Relaxed structures: F-43m BN(100) on Fd-3m CoAl2O4(100)

10 cells of BN(100) on 2 of CoAl2O4(100), with [02-1] along [001]; the film is strained by −0.1% and −0.1% in the plane and +0.1% along its normal. The learned potential PET-MAD placed the film on the substrate, for up to three pairs of terminations. DFT then relaxed up to 6 Å on each side of the interface, with the rest of the substrate held and the rest of the film rigid, and the same atoms of each slab alone.

The interface (36 Al, 80 B, 18 Co, 80 N and 72 O atoms), relaxed in r2SCAN+rVV10:
286
Lattice="5.7049 5.7049 0 -5.7049 5.7049 0 0 0 48" pbc="T T F"
O -4.45 5.503 7.25
O 1.255 5.503 7.25
O -1.611 4.053 7.769
O -1.611 9.758 7.769
Al -0.076 4.783 7.916
Al -0.076 10.488 7.916
Co -2.994 5.496 8.408
Co 2.711 5.496 8.408
O -0.1 1.723 9.425
O -0.1 7.428 9.425
Al -1.519 2.963 9.463
Al -1.519 8.668 9.463
O 0.092 4.169 9.592
O -2.916 7.298 9.578
O 2.789 7.298 9.578
O 0.092 9.873 9.592
Al 1.335 2.791 9.814
O -3.001 4.104 9.828
O 2.704 4.104 9.828
Al 1.335 8.496 9.814
Co -0.002 0.186 10.634
Co -0.002 5.891 10.634
O -1.611 2.85 11.484
O -1.611 8.555 11.484
O 1.567 2.779 11.622
Al -2.826 7.115 11.622
Al 2.879 7.115 11.622
O 1.567 8.484 11.622
Al -2.87 4.267 11.661
Al 2.834 4.267 11.661
O -1.587 5.705 11.742
O 4.118 5.705 11.742
O -4.128 5.715 11.755
O 1.576 5.715 11.755
Co -0.073 2.852 12.665
Co -0.073 8.557 12.665
O -2.852 4.442 13.543
O 2.852 4.442 13.543
O -2.852 6.968 13.543
O 2.852 6.968 13.543
Al -4.279 5.705 13.659
Al -1.426 5.705 13.659
Al 1.426 5.705 13.659
Al 4.279 5.705 13.659
O 0 1.263 13.774
O 0 4.442 13.774
O 0 6.968 13.774
O 0 10.147 13.774
Co -2.852 2.852 14.667
Co 2.852 2.852 14.667
O -4.442 5.705 15.56
O -1.263 5.705 15.56
O 1.263 5.705 15.56
O 4.442 5.705 15.56
Al 0 1.426 15.676
Al 0 4.279 15.676
Al 0 7.131 15.676
Al 0 9.984 15.676
O -1.263 2.852 15.791
O 1.263 2.852 15.791
O -1.263 8.557 15.791
O 1.263 8.557 15.791
Co -2.852 5.705 16.684
Co 2.852 5.705 16.684
O 0 1.59 17.577
O 0 4.115 17.577
O 0 7.295 17.577
O 0 9.82 17.577
Al -1.426 2.852 17.692
Al 1.426 2.852 17.692
Al -1.426 8.557 17.692
Al 1.426 8.557 17.692
O -2.852 4.115 17.808
O 2.852 4.115 17.808
O -2.852 7.295 17.808
O 2.852 7.295 17.808
Co 0 0 18.701
Co 0 5.705 18.701
O -1.59 2.852 19.594
O 1.59 2.852 19.594
O -1.59 8.557 19.594
O 1.59 8.557 19.594
Al -2.852 4.279 19.709
Al 2.852 4.279 19.709
Al -2.852 7.131 19.709
Al 2.852 7.131 19.709
O -4.115 5.705 19.825
O -1.59 5.705 19.825
O 1.59 5.705 19.825
O 4.115 5.705 19.825
Co -0.003 2.848 20.674
Co -0.007 8.552 20.765
O 2.842 4.516 21.619
O -2.868 6.902 21.614
O -2.84 4.363 21.668
Al -4.287 5.576 21.723
Al 4.307 5.69 21.731
Al 1.405 5.838 21.724
O 2.87 7.031 21.67
O 0.04 1.247 21.792
O 0.032 4.463 21.766
Al -1.42 5.716 21.753
O -0.056 6.95 21.797
O -0.041 10.157 21.798
Co -2.63 8.565 22.489
Co 2.54 8.54 22.927
Al 0.181 4.328 23.521
Al 0.202 1.422 23.558
O 1.469 2.84 23.72
O -4.4 5.626 23.657
O -1.264 5.595 23.748
O 1.261 5.754 23.677
O 4.523 5.799 23.721
O -0.912 2.886 23.969
O -1.569 8.547 24.091
O 0.965 8.545 24.083
Al -0.064 10.057 24.316
Al -0.286 7.171 24.374
Co 2.895 6.099 24.697
Co -2.907 5.067 24.894
Al 2.598 2.63 25.18
Al -0.634 3.088 25.697
O -3.363 6.605 25.922
N -0.829 7.156 26.234
N 0.13 10.512 26.207
N 1.097 2.721 26.348
N -2.314 3.602 26.337
O -1.138 1.424 26.406
O 3.491 3.64 26.418
O 0.031 4.777 26.381
N 2.327 5.901 26.397
B -0.492 5.986 27.076
B 5.232 5.95 27.103
B -3.98 7.234 27.081
B -1.52 8.205 27.128
B 2.936 4.775 27.202
B -1.78 2.449 27.288
B 0.685 3.761 27.275
B -2.672 4.577 27.323
B 0.524 9.644 27.258
B 1.862 6.791 27.368
N 0.656 0.827 28.052
N -3.931 4.244 28.085
N -1.671 5.394 28.067
N 4.088 5.367 28.104
N 0.633 6.496 28.132
N -2.764 7.673 28.076
N -0.449 8.82 28.087
N -0.546 3.099 28.159
N 1.794 4.25 28.175
N 2.853 7.625 28.161
B 0.073 1.952 29
B 2.375 3.084 29.009
B -1.083 4.235 29.024
B -4.494 5.423 29.002
B -2.235 6.536 28.971
B 3.509 6.471 29.04
B 0.075 7.661 29.004
B 2.311 8.782 29.048
B -1.064 9.952 29.014
B 1.212 5.358 29.057
N -1.074 1.374 29.917
N 1.215 2.517 29.917
N -2.234 3.666 29.92
N 3.506 3.666 29.921
N 0.056 4.806 29.929
N 2.354 5.94 29.941
N -3.356 5.952 29.908
N -1.075 7.091 29.902
N 1.196 8.227 29.929
N 0.076 10.521 29.914
B -1.645 2.523 30.822
B 0.637 3.664 30.822
B -2.786 4.805 30.822
B 2.919 4.805 30.822
B -0.504 5.946 30.822
B 5.201 5.946 30.822
B -3.927 7.087 30.822
B 1.778 7.087 30.822
B -1.645 8.228 30.822
B 0.637 9.369 30.822
N 0.637 0.812 31.725
N -0.504 3.094 31.725
N -3.927 4.234 31.725
N 1.778 4.234 31.725
N -1.645 5.375 31.725
N 4.06 5.375 31.725
N 0.637 6.517 31.725
N -2.786 7.657 31.725
N 2.919 7.657 31.725
N -0.504 8.798 31.725
B 0.067 1.953 32.629
B 2.349 3.094 32.629
B -1.074 4.234 32.629
B -4.497 5.376 32.629
B 1.208 5.375 32.629
B -2.215 6.516 32.629
B 3.49 6.516 32.629
B 0.067 7.657 32.629
B 2.348 8.798 32.629
B -1.074 9.939 32.629
N -1.074 1.382 33.532
N 1.208 2.523 33.532
N -2.215 3.664 33.532
N 3.49 3.664 33.532
N 0.067 4.805 33.532
N -3.356 5.946 33.532
N 2.349 5.946 33.532
N -1.074 7.087 33.532
N 1.208 8.228 33.532
N 0.066 10.51 33.532
B -1.645 2.523 34.435
B 0.637 3.664 34.435
B -2.786 4.805 34.435
B 2.919 4.805 34.435
B -0.504 5.946 34.435
B 5.201 5.946 34.435
B -3.927 7.087 34.435
B 1.778 7.087 34.435
B -1.645 8.228 34.435
B 0.637 9.369 34.435
N 0.637 0.812 35.339
N -0.504 3.094 35.339
N -3.927 4.234 35.339
N 1.778 4.234 35.339
N -1.645 5.375 35.339
N 4.06 5.375 35.339
N 0.637 6.517 35.339
N -2.786 7.657 35.339
N 2.919 7.657 35.339
N -0.504 8.798 35.339
B 0.067 1.953 36.242
B 2.349 3.094 36.242
B -1.074 4.234 36.242
B -4.497 5.376 36.242
B 1.208 5.375 36.242
B -2.215 6.516 36.242
B 3.49 6.516 36.242
B 0.067 7.657 36.242
B 2.348 8.798 36.242
B -1.074 9.939 36.242
N 1.206 2.523 37.142
N -2.217 3.664 37.142
N 2.347 5.946 37.142
N -1.076 7.087 37.142
N 0.065 10.51 37.142
N -1.075 1.382 37.151
N 3.488 3.663 37.151
N 0.065 4.804 37.151
N -3.357 5.946 37.151
N 1.206 8.227 37.151
B -1.655 2.542 38.032
B 0.645 3.645 38.033
B -2.778 4.786 38.033
B 2.909 4.824 38.032
B 5.209 5.927 38.033
B -0.514 5.965 38.032
B -3.937 7.106 38.032
B 1.786 7.068 38.033
B -1.637 8.209 38.033
B 0.627 9.388 38.032
N 0.634 0.811 38.957
N -0.506 3.094 38.957
N -3.929 4.234 38.957
N 1.775 4.234 38.957
N -1.648 5.375 38.957
N 4.058 5.375 38.957
N 0.635 6.516 38.957
N -2.788 7.657 38.957
N 2.916 7.657 38.957
N -0.507 8.797 38.957
B -0.191 1.825 39.783
B 2.599 3.22 39.783
B -0.824 4.361 39.783
B 0.95 5.247 39.783
B -4.247 5.502 39.783
B -2.473 6.388 39.783
B 3.74 6.643 39.783
B 0.317 7.784 39.783
B 2.091 8.671 39.783
B -1.332 9.812 39.783
N -1.079 1.384 40.738
N 3.485 3.666 40.738
N 0.062 4.806 40.738
N -3.361 5.947 40.738
N 1.203 8.229 40.738

The interface (36 Al, 80 B, 18 Co, 80 N and 72 O atoms), relaxed in r2SCAN+rVV10:
286
Lattice="5.7049 5.7049 0 -5.7049 5.7049 0 0 0 48" pbc="T T F"
O -4.45 5.503 7.352
O 1.255 5.503 7.352
O -1.611 4.053 7.871
O -1.611 9.758 7.871
Al -0.076 4.783 8.019
Al -0.076 10.488 8.019
Co -2.994 5.496 8.511
Co 2.711 5.496 8.511
O -0.1 1.723 9.527
O -0.1 7.428 9.527
Al -1.519 2.963 9.566
Al -1.519 8.668 9.566
O 0.092 4.169 9.694
O -2.916 7.298 9.68
O 2.789 7.298 9.68
O 0.092 9.873 9.694
Al 1.335 2.791 9.917
O -3.001 4.104 9.93
O 2.704 4.104 9.93
Al 1.335 8.496 9.917
Co -0.002 0.186 10.736
Co -0.002 5.891 10.736
O -1.611 2.85 11.586
O -1.611 8.555 11.586
O 1.567 2.779 11.725
Al -2.826 7.115 11.725
Al 2.879 7.115 11.725
O 1.567 8.484 11.725
Al -2.87 4.267 11.763
Al 2.834 4.267 11.763
O -1.587 5.705 11.845
O 4.118 5.705 11.845
O -4.128 5.715 11.858
O 1.576 5.715 11.858
Co -0.073 2.852 12.768
Co -0.073 8.557 12.768
O -2.852 4.442 13.646
O 2.852 4.442 13.646
O -2.852 6.968 13.646
O 2.852 6.968 13.646
Al -4.279 5.705 13.761
Al -1.426 5.705 13.761
Al 1.426 5.705 13.761
Al 4.279 5.705 13.761
O 0 1.263 13.877
O 0 4.442 13.877
O 0 6.968 13.877
O 0 10.147 13.877
Co -2.852 2.852 14.77
Co 2.852 2.852 14.77
O -4.442 5.705 15.663
O -1.263 5.705 15.663
O 1.263 5.705 15.663
O 4.442 5.705 15.663
Al 0 1.426 15.778
Al 0 4.279 15.778
Al 0 7.131 15.778
Al 0 9.984 15.778
O -1.263 2.852 15.894
O 1.263 2.852 15.894
O -1.263 8.557 15.894
O 1.263 8.557 15.894
Co -2.852 5.705 16.787
Co 2.852 5.705 16.787
O 0 1.59 17.68
O 0 4.115 17.68
O 0 7.295 17.68
O 0 9.82 17.68
Al -1.426 2.852 17.795
Al 1.426 2.852 17.795
Al -1.426 8.557 17.795
Al 1.426 8.557 17.795
O -2.852 4.115 17.911
O 2.852 4.115 17.911
O -2.852 7.295 17.911
O 2.852 7.295 17.911
Co 0 0 18.804
Co 0 5.705 18.804
O -1.59 2.852 19.697
O 1.59 2.852 19.697
O -1.59 8.557 19.697
O 1.59 8.557 19.697
Al -2.852 4.279 19.812
Al 2.852 4.279 19.812
Al -2.852 7.131 19.812
Al 2.852 7.131 19.812
O -4.115 5.705 19.928
O -1.59 5.705 19.928
O 1.59 5.705 19.928
O 4.115 5.705 19.928
Co -0.003 2.853 20.838
Co 0.005 8.563 20.79
O -2.848 4.444 21.734
O 2.845 4.412 21.739
O -2.861 7 21.734
O 2.876 6.96 21.712
Al 1.393 5.707 21.787
Al 4.3 5.708 21.784
O -0.072 6.937 21.836
O 0.035 10.191 21.843
Al -4.239 5.729 21.877
Al -1.471 5.697 21.866
O 0.046 1.291 22.015
O -0.034 4.42 21.994
Co -2.765 2.848 22.923
Co -2.724 8.507 22.957
O 1.177 5.78 23.628
O 4.489 5.582 23.661
Al -0.007 7.212 23.682
O 1.231 8.509 23.696
Al 0.119 9.895 23.675
O -1.315 5.813 23.84
Al -0.07 1.281 23.916
Al -0.11 4.409 23.909
O -4.44 5.691 23.855
O -1.091 2.84 24.008
O -1.129 8.598 24.054
Co 2.797 5.096 24.303
O 1.838 3.316 24.465
O 2.964 6.466 25.593
O -0.067 1.626 25.717
O -3.049 3.588 25.742
O 0.157 4.536 25.73
Co -2.783 5.695 25.864
Al -1.731 2.42 26.055
Al 1.651 3.661 26.212
B 0.485 1.34 26.946
B 2.932 6.097 26.886
B 1.937 9.353 26.928
B -0.412 4.838 26.955
B -1.493 8.208 27.15
N -2.198 7.093 27.443
N 2.409 4.874 27.499
N 1.214 2.46 27.564
N -1.078 3.717 27.586
N -3.392 4.84 27.649
N 1.271 8.316 27.623
N -1.046 9.355 27.609
N 0.094 0.253 27.69
N 0.055 5.956 27.66
N 3.522 7.119 27.691
B 0.053 3.123 28.525
B -2.207 4.269 28.52
B 3.522 4.279 28.477
B -4.5 5.414 28.534
B 1.213 5.437 28.49
B -0.993 6.503 28.536
B 4.654 6.526 28.538
B -3.361 7.664 28.493
B 2.362 7.708 28.522
B 0.163 8.829 28.502
N -0.483 1.991 29.434
N -2.759 3.132 29.443
N 2.935 3.117 29.374
N 0.678 4.251 29.404
N -1.639 5.411 29.423
N 4.079 5.386 29.422
N 1.796 6.543 29.418
N -3.887 6.554 29.428
N -0.475 7.679 29.414
N 0.655 9.972 29.445
B 0.665 1.417 30.328
B -1.626 2.558 30.328
B 1.804 3.686 30.313
B -0.481 4.832 30.322
B -2.765 5.979 30.328
B 2.939 5.969 30.32
B 0.661 7.113 30.322
B -1.617 8.255 30.311
B 1.799 9.401 30.33
B -0.481 10.529 30.325
N 0.091 0.269 31.224
N 1.231 2.551 31.224
N -1.051 3.692 31.224
N -3.333 4.833 31.224
N 2.372 4.833 31.224
N 0.09 5.974 31.224
N -2.191 7.115 31.224
N 3.513 7.115 31.224
N 1.231 8.256 31.224
N -1.051 9.397 31.224
B 0.09 3.121 32.127
B -2.192 4.262 32.127
B 3.513 4.262 32.127
B -4.473 5.403 32.127
B 1.231 5.403 32.127
B -1.05 6.544 32.127
B 4.654 6.544 32.127
B -3.332 7.685 32.127
B 2.372 7.685 32.127
B 0.091 8.826 32.127
N -0.48 1.98 33.031
N -2.762 3.121 33.031
N 2.943 3.121 33.031
N 0.661 4.262 33.031
N -1.621 5.403 33.031
N 4.084 5.403 33.031
N -3.903 6.544 33.031
N 1.802 6.544 33.031
N -0.48 7.685 33.031
N 0.661 9.967 33.031
B 0.661 1.41 33.934
B -1.621 2.551 33.934
B 1.802 3.692 33.934
B -0.48 4.833 33.934
B -2.762 5.974 33.934
B 2.943 5.974 33.934
B 0.661 7.115 33.934
B -1.621 8.256 33.934
B 1.802 9.397 33.934
B -0.48 10.538 33.934
N 0.091 0.269 34.837
N 1.231 2.551 34.837
N -1.051 3.692 34.837
N -3.333 4.833 34.837
N 2.372 4.833 34.837
N 0.09 5.974 34.837
N -2.191 7.115 34.837
N 3.513 7.115 34.837
N 1.231 8.256 34.837
N -1.051 9.397 34.837
B 0.09 3.121 35.741
B -2.192 4.262 35.741
B 3.513 4.262 35.741
B -4.473 5.403 35.741
B 1.231 5.403 35.741
B -1.05 6.544 35.741
B 4.654 6.544 35.741
B -3.332 7.685 35.741
B 2.372 7.685 35.741
B 0.091 8.826 35.741
N -0.48 1.98 36.644
N -2.762 3.121 36.644
N 2.943 3.121 36.644
N 0.661 4.262 36.644
N -1.621 5.403 36.644
N 4.084 5.403 36.644
N -3.903 6.544 36.644
N 1.802 6.544 36.644
N -0.48 7.685 36.644
N 0.661 9.967 36.644
B 0.661 1.41 37.533
B -1.621 2.551 37.535
B 1.802 3.692 37.535
B -0.48 4.833 37.533
B -2.762 5.974 37.535
B 2.943 5.974 37.533
B 0.661 7.115 37.535
B -1.621 8.256 37.533
B 1.802 9.397 37.533
B -0.48 10.538 37.535
N 0.096 0.28 38.441
N 1.225 2.538 38.441
N -1.045 3.703 38.441
N -3.339 4.82 38.441
N 2.378 4.844 38.441
N 0.084 5.961 38.441
N -2.186 7.126 38.441
N 3.507 7.102 38.441
N 1.237 8.267 38.441
N -1.057 9.384 38.441
B 0.09 3.121 39.349
B -2.191 4.262 39.349
B 3.513 4.262 39.349
B -4.474 5.403 39.349
B 1.232 5.403 39.349
B -1.051 6.544 39.349
B 4.655 6.544 39.349
B -3.332 7.684 39.349
B 2.372 7.684 39.349
B 0.091 8.825 39.349
N -0.488 1.982 40.254
N -2.756 3.116 40.258
N 2.935 3.123 40.254
N 0.667 4.257 40.258
N -1.629 5.404 40.254
N 4.09 5.398 40.258
N -3.897 6.539 40.258
N 1.794 6.545 40.254
N -0.474 7.68 40.258
N 0.652 9.968 40.254
B -1.621 2.548 40.64
B 1.802 3.689 40.64
B -2.762 5.971 40.64
B 0.661 7.112 40.64
B -0.48 10.535 40.64

The strained slab of F-43m BN(100) alone (80 B and 80 N atoms), relaxed in r2SCAN+rVV10:
160
Lattice="5.7049 5.7049 0 -5.7049 5.7049 0 0 0 26.88" pbc="T T F"
B 0.664 1.459 6.71
B -0.475 4.887 6.706
B 2.942 6.018 6.704
B -1.618 8.304 6.709
B 1.804 9.438 6.705
N 0.099 0.328 7.104
N 1.23 2.589 7.107
N -1.039 3.755 7.105
N -3.336 4.864 7.101
N 2.374 4.888 7.103
N 0.092 6.014 7.105
N 3.504 7.146 7.105
N -2.184 7.172 7.103
N 1.236 8.306 7.099
N -1.053 9.435 7.105
B 0.094 3.17 8.012
B -2.191 4.307 8.012
B 3.514 4.313 8.009
B -4.47 5.448 8.009
B 1.235 5.452 8.014
B -1.049 6.591 8.011
B 4.654 6.59 8.009
B -3.329 7.731 8.014
B 2.372 7.734 8.01
B 0.094 8.872 8.008
N -0.494 2.036 8.923
N -2.755 3.162 8.928
N 2.93 3.179 8.925
N 0.67 4.307 8.928
N 4.1 5.444 8.928
N -1.635 5.457 8.926
N -3.895 6.585 8.926
N 1.791 6.601 8.928
N -0.471 7.73 8.927
N 0.65 10.019 8.924
B 0.659 1.46 9.826
B -1.625 2.597 9.829
B 1.8 3.739 9.829
B -0.483 4.884 9.828
B -2.765 6.02 9.828
B 2.947 6.022 9.827
B 0.657 7.162 9.83
B -1.624 8.307 9.828
B 1.801 9.447 9.829
B -0.477 10.582 9.83
N 0.088 0.318 10.73
N 1.229 2.6 10.73
N -1.053 3.741 10.73
N -3.335 4.881 10.73
N 2.37 4.881 10.73
N 0.088 6.022 10.73
N -2.194 7.163 10.73
N 3.511 7.163 10.73
N 1.229 8.305 10.73
N -1.053 9.445 10.73
B 0.088 3.17 11.633
B -2.194 4.311 11.633
B 3.511 4.311 11.633
B -4.476 5.452 11.633
B 1.229 5.452 11.633
B -1.053 6.593 11.633
B 4.652 6.593 11.633
B -3.335 7.734 11.633
B 2.37 7.734 11.633
B 0.088 8.875 11.633
N -0.483 2.029 12.537
N -2.764 3.17 12.537
N 2.94 3.17 12.537
N 0.658 4.311 12.537
N -1.623 5.452 12.537
N 4.081 5.452 12.537
N -3.905 6.593 12.537
N 1.799 6.593 12.537
N -0.483 7.734 12.537
N 0.658 10.016 12.537
B 0.658 1.459 13.44
B -1.623 2.6 13.44
B 1.799 3.741 13.44
B -0.483 4.881 13.44
B -2.764 6.022 13.44
B 2.94 6.022 13.44
B 0.658 7.163 13.44
B -1.623 8.305 13.44
B 1.799 9.445 13.44
B -0.482 10.586 13.44
N 0.088 0.318 14.344
N 1.229 2.6 14.344
N -1.053 3.741 14.344
N -3.335 4.881 14.344
N 2.37 4.881 14.344
N 0.088 6.022 14.344
N -2.194 7.163 14.344
N 3.511 7.163 14.344
N 1.229 8.305 14.344
N -1.053 9.445 14.344
B 0.088 3.17 15.247
B -2.194 4.311 15.247
B 3.511 4.311 15.247
B -4.476 5.452 15.247
B 1.229 5.452 15.247
B -1.053 6.593 15.247
B 4.652 6.593 15.247
B -3.335 7.734 15.247
B 2.37 7.734 15.247
B 0.088 8.875 15.247
N -0.483 2.029 16.151
N -2.764 3.17 16.151
N 2.94 3.17 16.151
N 0.658 4.311 16.151
N -1.623 5.452 16.151
N 4.081 5.452 16.151
N -3.905 6.593 16.151
N 1.799 6.593 16.151
N -0.483 7.734 16.151
N 0.658 10.016 16.151
B 0.659 1.459 17.039
B -1.623 2.6 17.041
B 1.8 3.741 17.041
B -0.482 4.882 17.039
B -2.764 6.023 17.041
B 2.941 6.023 17.039
B 0.658 7.164 17.041
B -1.623 8.305 17.039
B 1.8 9.446 17.039
B -0.483 10.587 17.041
N 0.094 0.329 17.947
N 1.223 2.587 17.948
N -1.047 3.752 17.947
N -3.341 4.869 17.948
N 2.376 4.893 17.947
N 0.082 6.01 17.948
N -2.188 7.175 17.947
N 3.505 7.151 17.948
N 1.235 8.316 17.947
N -1.059 9.433 17.948
B 0.088 3.169 18.855
B -2.193 4.31 18.855
B 3.511 4.31 18.855
B -4.476 5.451 18.855
B 1.23 5.451 18.855
B -1.053 6.592 18.855
B 4.653 6.592 18.855
B -3.334 7.733 18.855
B 2.37 7.733 18.855
B 0.089 8.874 18.855
N -0.491 2.03 19.76
N -2.758 3.165 19.764
N 2.932 3.171 19.76
N 0.665 4.306 19.764
N 4.088 5.447 19.764
N -1.632 5.453 19.76
N -3.899 6.588 19.764
N 1.791 6.594 19.76
N -0.476 7.729 19.764
N 0.65 10.017 19.76
B -1.623 2.597 20.146
B 1.8 3.738 20.146
B -2.764 6.02 20.146
B 0.659 7.161 20.146
B -0.482 10.584 20.146
